Relaxed surfaces of ScSbO4 (P2/c)

Miller indices refer to the conventional cell with roughly a = 4.7 Å, b = 6.4 Å, c = 9.4 Å, beta = 90.1°. A slab's termination, or an adsorbate's site, needn't be the most stable one. Unless it was free, the lattice is the bulk crystal's, which may come from another functional.

A (102) slab (64 O, 16 Sb and 16 Sc atoms), relaxed in r2SCAN+rVV10:
96
Lattice="6.3727 0 0 0 13.2876 0 0 0 27.5066" pbc="T T F"
O 0.125 3.34 7.377
O 3.107 3.332 7.412
O 3.266 9.976 7.412
O 6.247 9.984 7.377
Sc 4.803 3.308 8.413
Sc 1.57 9.952 8.413
O 4.664 1.172 8.609
Sb 1.617 3.315 8.576
O 4.673 5.441 8.591
O 1.709 7.816 8.609
Sb 4.756 9.959 8.576
O 1.7 12.085 8.591
O 1.687 1.264 8.665
O 4.685 7.908 8.665
O 1.688 5.36 8.76
O 4.685 12.004 8.76
Sb 3.197 6.632 8.949
Sc 6.363 6.639 8.925
Sc 0.009 13.282 8.925
Sb 3.176 13.276 8.949
O 0.154 3.275 9.935
O 6.219 9.919 9.935
O 3.129 3.286 10.027
O 3.243 9.93 10.027
O 3.229 6.637 10.875
O 6.252 6.638 10.878
O 0.121 13.282 10.878
O 3.143 13.281 10.875
Sc 6.368 3.293 11.923
Sc 0.004 9.936 11.923
O 4.684 2.034 12.016
Sb 3.191 3.294 11.977
O 4.698 4.645 12.01
O 1.689 8.678 12.016
Sb 3.182 9.938 11.977
O 1.675 11.289 12.01
O 1.69 4.54 12.144
O 4.682 11.184 12.144
O 1.676 1.956 12.161
Sb 4.764 6.619 12.198
O 4.697 8.6 12.161
Sb 1.608 13.263 12.198
Sc 1.535 6.611 12.283
Sc 4.837 13.254 12.283
O 6.24 6.594 13.445
O 0.132 13.238 13.445
O 3.26 6.597 13.485
O 3.112 13.241 13.485
O 3.26 3.307 14.021
O 3.112 9.951 14.021
O 6.24 3.31 14.061
O 0.132 9.954 14.061
Sc 1.535 3.293 15.223
Sc 4.837 9.937 15.223
O 4.697 1.304 15.345
Sb 4.764 3.285 15.309
O 1.676 7.948 15.345
Sb 1.608 9.929 15.309
O 1.69 5.364 15.363
O 4.682 12.008 15.363
O 1.689 1.226 15.49
O 4.698 5.259 15.497
Sb 3.191 6.61 15.53
O 4.684 7.87 15.49
O 1.675 11.903 15.497
Sb 3.182 13.254 15.53
Sc 6.368 6.611 15.584
Sc 0.004 13.255 15.584
O 3.229 3.267 16.631
O 6.252 3.266 16.629
O 0.121 9.91 16.629
O 3.143 9.911 16.631
O 3.129 6.618 17.48
O 3.243 13.262 17.48
O 0.154 6.629 17.572
O 6.219 13.273 17.572
Sb 3.197 3.272 18.557
Sc 6.363 3.265 18.581
Sc 0.009 9.909 18.581
Sb 3.176 9.915 18.557
O 1.688 4.544 18.746
O 4.685 11.188 18.746
O 4.685 1.996 18.841
O 1.687 8.64 18.841
O 1.709 2.088 18.898
O 4.673 4.463 18.915
Sb 1.617 6.589 18.93
O 4.664 8.732 18.898
O 1.7 11.107 18.915
Sb 4.756 13.233 18.93
Sc 4.803 6.596 19.094
Sc 1.57 13.24 19.094
O 0.125 6.564 20.129
O 3.107 6.572 20.095
O 3.266 13.216 20.095
O 6.247 13.208 20.129

A (10-2) slab (64 O, 16 Sb and 16 Sc atoms), relaxed in r2SCAN+rVV10:
96
Lattice="6.3727 0 0 0 13.3025 0 0 0 27.5266" pbc="T T F"
O 4.679 3.157 7.374
O 1.693 9.808 7.374
O 1.69 3.483 7.458
O 4.682 10.134 7.458
Sc 6.34 3.336 8.442
Sc 0.033 9.987 8.442
Sb 3.21 3.338 8.577
O 3.274 5.428 8.619
Sb 3.162 9.99 8.577
O 3.099 12.079 8.619
O 0.141 1.252 8.734
O 3.08 1.256 8.664
O 6.245 5.432 8.671
O 3.292 7.907 8.664
O 6.232 7.903 8.734
O 0.128 12.084 8.671
Sb 1.598 0 8.964
Sc 4.823 0.035 8.951
Sc 1.55 6.687 8.951
Sb 4.774 6.652 8.964
O 4.636 3.3 9.958
O 1.699 3.417 10.025
O 1.737 9.952 9.958
O 4.673 10.068 10.025
O 4.682 0.078 10.913
O 4.706 6.571 10.883
O 1.691 6.729 10.913
O 1.666 13.222 10.883
Sc 4.846 3.344 11.947
Sc 1.527 9.995 11.947
Sb 1.621 3.344 11.974
Sb 4.751 9.995 11.974
O 3.131 2.011 12.065
O 0.133 2.062 12.061
O 0.135 4.62 12.11
O 3.126 4.674 12.107
O 3.242 8.662 12.065
O 6.24 8.713 12.061
O 3.246 11.325 12.107
O 6.237 11.272 12.11
Sb 3.194 0.017 12.212
Sb 3.179 6.669 12.212
Sc 0.004 0.017 12.299
Sc 6.368 6.668 12.299
O 4.67 6.628 13.439
O 1.702 13.279 13.439
O 4.682 0.089 13.518
O 1.691 6.741 13.518
O 1.691 3.28 14.009
O 4.682 9.932 14.009
O 4.67 3.393 14.087
O 1.702 10.044 14.087
Sc 6.368 3.353 15.227
Sc 0.004 10.004 15.227
Sb 3.179 3.352 15.315
Sb 3.194 10.004 15.315
O 3.126 5.347 15.419
O 0.135 5.4 15.417
O 3.246 11.998 15.419
O 6.237 12.052 15.417
O 6.24 1.307 15.465
O 3.242 1.359 15.462
O 0.133 7.959 15.465
O 3.131 8.01 15.462
Sc 1.527 0.026 15.58
Sb 4.751 0.026 15.553
Sb 1.621 6.677 15.553
Sc 4.846 6.677 15.58
O 1.691 3.291 16.614
O 4.706 3.45 16.644
O 4.682 9.943 16.614
O 1.666 10.101 16.644
O 1.699 6.604 17.502
O 4.673 13.255 17.502
O 1.737 0.069 17.568
O 4.636 6.72 17.568
Sc 1.55 3.334 18.576
Sb 4.774 3.369 18.562
Sb 1.598 10.021 18.562
Sc 4.823 9.985 18.576
O 6.232 2.118 18.793
O 0.141 8.769 18.793
Sb 3.162 0.031 18.95
O 3.292 2.113 18.863
O 3.274 4.593 18.908
O 6.245 4.588 18.856
Sb 3.21 6.682 18.95
O 3.08 8.765 18.863
O 0.128 11.24 18.856
O 3.099 11.244 18.908
Sc 0.033 0.034 19.085
Sc 6.34 6.685 19.085
O 1.69 6.538 20.069
O 4.682 13.189 20.069
O 1.693 0.213 20.152
O 4.679 6.864 20.152

A (001) slab (32 O, 8 Sb and 8 Sc atoms), relaxed in r2SCAN+rVV10 with the first 24 atoms held:
48
Lattice="4.7067 0 0 0 6.3727 0 0 0 33.1669" pbc="T T F"
O 1.42 3.127 12.144
O 1.449 0.13 12.18
Sb 2.361 1.619 13.062
Sc 2.361 4.842 13.062
O 3.274 0.13 13.944
O 3.303 3.127 13.98
O 1 1.683 14.517
O 0.85 4.679 14.49
Sc 0.011 0 15.409
Sb 0.011 3.186 15.409
O 3.877 1.693 16.328
O 3.728 4.689 16.302
O 1.425 3.245 16.839
O 1.454 6.242 16.875
Sc 2.367 1.531 17.757
Sb 2.367 4.753 17.757
O 3.279 6.242 18.639
O 3.308 3.245 18.675
O 0.856 1.693 19.185
O 1.005 4.689 19.212
Sc 0.016 0 20.104
Sb 0.016 3.186 20.104
O 3.733 1.683 20.996
O 3.883 4.679 21.023
O 1.798 3.288 7.334
O 1.532 6.25 7.437
Sc 2.216 1.559 8.289
Sb 2.305 4.781 8.394
O 3.398 6.234 9.14
O 3.438 3.264 9.219
O 0.89 1.695 9.794
O 1.062 4.699 9.901
Sc 4.694 0.002 10.715
Sb 0.01 3.19 10.715
O 3.725 1.684 11.601
O 3.864 4.687 11.629
O 1.426 3.135 21.536
O 1.47 0.122 21.57
Sb 2.366 1.617 22.452
Sc 2.365 4.844 22.454
O 3.323 0.137 23.349
O 3.363 3.128 23.306
O 1.085 1.697 23.939
O 1.05 4.658 24.01
Sb 4.658 3.213 24.77
Sc 4.604 6.365 24.883
O 3.906 4.688 25.733
O 4.174 1.72 25.84

A (102) slab (96 O, 24 Sb and 24 Sc atoms), relaxed in r2SCAN+rVV10 with the first 48 atoms held:
144
Lattice="6.3727 0 0 0 13.2876 0 0 0 34.1579" pbc="T T F"
O 3.245 3.304 14.101
O 6.242 3.309 14.147
O 3.127 9.948 14.101
O 0.13 9.953 14.147
O 4.689 1.295 15.348
O 1.683 7.939 15.348
Sc 1.531 3.287 15.416
Sb 4.753 3.287 15.416
O 1.693 5.365 15.359
Sc 0 6.609 15.416
Sb 3.186 6.609 15.416
Sb 1.619 9.93 15.416
Sc 4.842 9.93 15.416
O 4.679 12.009 15.359
Sc 0 13.252 15.416
Sb 3.186 13.252 15.416
O 1.693 1.208 15.473
O 4.689 5.278 15.484
O 4.679 7.852 15.473
O 1.683 11.922 15.484
O 3.245 3.269 16.731
O 6.242 3.264 16.685
O 0.13 9.908 16.685
O 3.127 9.913 16.731
O 3.127 6.617 17.427
O 3.245 13.261 17.427
O 0.13 6.622 17.473
O 6.242 13.266 17.473
O 1.693 2.034 18.685
Sc 0 3.278 18.742
Sb 3.186 3.278 18.742
O 1.683 4.609 18.674
Sb 1.619 6.6 18.742
Sc 4.842 6.6 18.742
O 4.679 8.678 18.685
Sc 0 9.922 18.742
Sb 3.186 9.922 18.742
O 4.689 11.252 18.674
Sc 1.531 13.244 18.742
Sb 4.753 13.244 18.742
O 4.689 1.947 18.81
O 4.679 4.521 18.799
O 1.683 8.591 18.81
O 1.693 11.165 18.799
O 0.13 6.577 20.011
O 6.242 13.221 20.011
O 3.127 6.582 20.057
O 3.245 13.226 20.057
O 0.122 3.354 7.441
O 6.251 9.998 7.441
O 3.097 3.339 7.475
O 3.275 9.983 7.475
Sc 4.797 3.309 8.472
O 4.668 5.447 8.547
Sc 1.576 9.953 8.472
O 1.704 12.091 8.547
O 4.666 1.168 8.564
Sb 1.611 3.317 8.647
O 1.706 7.812 8.564
Sb 4.761 9.96 8.647
O 1.685 1.266 8.667
O 4.688 7.91 8.667
O 1.686 5.363 8.786
O 4.687 12.007 8.786
Sb 3.196 6.636 8.905
Sc 6.36 6.633 8.866
Sc 0.012 13.277 8.866
Sb 3.177 13.28 8.905
O 0.147 3.272 10.001
O 6.226 9.916 10.001
O 3.132 3.279 10.088
O 3.241 9.923 10.088
O 3.23 6.639 10.83
O 6.243 6.631 10.821
O 0.129 13.275 10.821
O 3.142 13.283 10.83
Sc 6.371 3.293 12.019
O 4.697 4.648 12.033
Sc 0.002 9.937 12.019
O 1.675 11.292 12.033
O 4.685 2.031 12.056
Sb 3.19 3.291 12.055
Sb 4.76 6.619 12.135
O 1.688 8.675 12.056
Sb 3.183 9.935 12.055
Sb 1.613 13.263 12.135
O 1.674 1.946 12.17
O 1.692 4.544 12.165
Sc 1.534 6.606 12.186
O 4.699 8.59 12.17
O 4.681 11.188 12.165
Sc 4.839 13.25 12.186
O 3.25 6.597 13.419
O 6.247 6.593 13.372
O 0.126 13.236 13.372
O 3.123 13.241 13.419
O 3.123 3.29 20.739
O 3.25 9.933 20.739
O 0.126 3.294 20.786
O 6.247 9.938 20.786
O 1.674 1.296 21.988
Sb 1.613 3.267 22.023
Sc 4.839 3.28 21.972
O 4.681 5.342 21.993
O 4.699 7.94 21.988
Sc 1.534 9.924 21.972
Sb 4.76 9.911 22.023
O 1.692 11.986 21.993
O 4.685 1.211 22.102
O 1.675 5.239 22.125
Sc 0.002 6.593 22.139
Sb 3.183 6.595 22.103
O 1.688 7.855 22.102
O 4.697 11.882 22.125
Sb 3.19 13.239 22.103
Sc 6.371 13.237 22.139
O 3.142 3.247 23.327
O 0.129 3.255 23.337
O 3.23 9.891 23.327
O 6.243 9.899 23.337
O 3.241 6.607 24.07
O 3.132 13.251 24.07
O 6.226 6.614 24.157
O 0.147 13.258 24.157
Sc 0.012 3.254 25.292
Sb 3.177 3.25 25.253
Sb 3.196 9.894 25.253
Sc 6.36 9.897 25.292
O 4.687 4.523 25.372
O 1.686 11.167 25.372
O 1.685 1.976 25.491
Sb 4.761 6.57 25.51
O 4.688 8.62 25.491
Sb 1.611 13.213 25.51
O 4.666 2.075 25.594
O 1.704 4.439 25.611
O 1.706 8.719 25.594
O 4.668 11.083 25.611
Sc 1.576 6.577 25.686
Sc 4.797 13.221 25.686
O 3.275 6.548 26.683
O 6.251 6.532 26.717
O 0.122 13.176 26.717
O 3.097 13.191 26.683

A (10-2) slab (96 O, 24 Sb and 24 Sc atoms), relaxed in r2SCAN+rVV10 with the first 48 atoms held:
144
Lattice="6.3727 0 0 0 13.3025 0 0 0 34.1704" pbc="T T F"
O 1.683 3.281 14.094
O 4.689 9.932 14.094
O 4.679 3.406 14.181
O 1.693 10.057 14.181
Sc 1.531 0.026 15.424
Sb 4.753 0.026 15.424
O 3.245 1.341 15.438
O 6.242 1.295 15.443
Sc 0 3.352 15.424
Sb 3.186 3.352 15.424
O 0.13 5.409 15.405
O 3.127 5.363 15.41
Sb 1.619 6.678 15.424
Sc 4.842 6.678 15.424
O 0.13 7.946 15.443
O 3.127 7.993 15.438
Sc 0 10.003 15.424
Sb 3.186 10.003 15.424
O 3.245 12.014 15.41
O 6.242 12.06 15.405
O 1.693 3.298 16.668
O 4.679 9.95 16.668
O 4.689 3.423 16.755
O 1.683 10.075 16.755
O 1.683 6.615 17.416
O 4.689 13.266 17.416
O 1.693 0.089 17.502
O 4.679 6.74 17.502
Sc 0 0.035 18.746
Sb 3.186 0.035 18.746
O 3.245 2.046 18.732
O 6.242 2.092 18.727
Sc 1.531 3.361 18.746
Sb 4.753 3.361 18.746
Sc 0 6.686 18.746
Sb 3.186 6.686 18.746
O 0.13 8.743 18.727
O 3.127 8.697 18.732
Sb 1.619 10.012 18.746
Sc 4.842 10.012 18.746
O 6.242 4.63 18.765
O 3.245 4.676 18.76
O 0.13 11.281 18.765
O 3.127 11.327 18.76
O 1.693 6.633 19.99
O 4.679 13.284 19.99
O 1.683 0.107 20.077
O 4.689 6.758 20.077
O 4.682 3.133 7.443
O 1.69 9.784 7.443
O 1.69 3.492 7.523
O 4.683 10.144 7.523
Sc 6.341 3.339 8.513
Sc 0.032 9.99 8.513
Sb 3.211 3.342 8.643
O 3.278 5.431 8.593
O 6.247 5.44 8.635
Sb 3.161 9.993 8.643
O 0.125 12.092 8.635
O 3.095 12.083 8.593
O 0.139 1.253 8.727
O 3.076 1.259 8.659
O 3.296 7.911 8.659
O 6.233 7.905 8.727
Sb 1.597 0.003 8.922
Sc 4.818 0.041 8.885
Sc 1.555 6.693 8.885
Sb 4.776 6.654 8.922
O 4.637 3.331 10.026
O 1.736 9.982 10.026
O 1.704 3.407 10.092
O 4.668 10.058 10.092
O 4.702 6.571 10.839
O 1.671 13.222 10.839
O 4.675 0.07 10.852
O 1.697 6.721 10.852
Sc 4.847 3.353 12.042
Sc 1.526 10.004 12.042
O 3.136 2.006 12.098
O 0.128 2.061 12.085
Sb 1.619 3.341 12.058
O 0.137 4.626 12.131
O 3.124 4.68 12.143
O 3.237 8.657 12.098
O 6.244 8.712 12.085
Sb 4.754 9.992 12.058
O 3.249 11.331 12.143
O 6.236 11.277 12.131
Sc 0.002 0.018 12.199
Sb 3.194 0.017 12.15
Sb 3.179 6.668 12.15
Sc 6.37 6.669 12.199
O 4.692 0.094 13.441
O 4.678 6.621 13.372
O 1.68 6.746 13.441
O 1.695 13.272 13.372
O 4.692 3.293 20.73
O 1.68 9.944 20.73
O 1.695 3.417 20.799
O 4.678 10.069 20.799
Sc 0.002 3.369 21.971
Sb 3.194 3.371 22.02
O 3.249 5.359 22.027
O 6.236 5.412 22.04
Sb 3.179 10.022 22.02
Sc 6.37 10.021 21.971
O 3.124 12.01 22.027
O 0.137 12.064 22.04
Sb 1.619 0.046 22.112
Sc 4.847 0.034 22.128
O 0.128 1.326 22.086
O 3.136 1.381 22.072
Sc 1.526 6.685 22.128
Sb 4.754 6.698 22.112
O 3.237 8.032 22.072
O 6.244 7.977 22.086
O 4.675 3.317 23.319
O 1.671 3.468 23.331
O 1.697 9.968 23.319
O 4.702 10.119 23.331
O 4.637 0.057 24.144
O 4.668 6.632 24.078
O 1.736 6.708 24.144
O 1.704 13.283 24.078
Sb 1.597 3.384 25.248
Sb 4.776 10.036 25.248
Sc 4.818 3.346 25.286
Sc 1.555 9.997 25.286
O 0.139 2.134 25.443
O 6.233 8.785 25.443
Sb 3.211 0.045 25.527
O 3.076 2.128 25.511
O 0.125 4.598 25.536
Sb 3.161 6.696 25.527
O 3.296 8.779 25.511
O 6.247 11.249 25.536
O 3.095 4.607 25.577
O 3.278 11.258 25.577
Sc 6.341 0.048 25.657
Sc 0.032 6.699 25.657
O 4.683 6.546 26.647
O 1.69 13.197 26.647
O 4.682 0.255 26.727
O 1.69 6.906 26.727
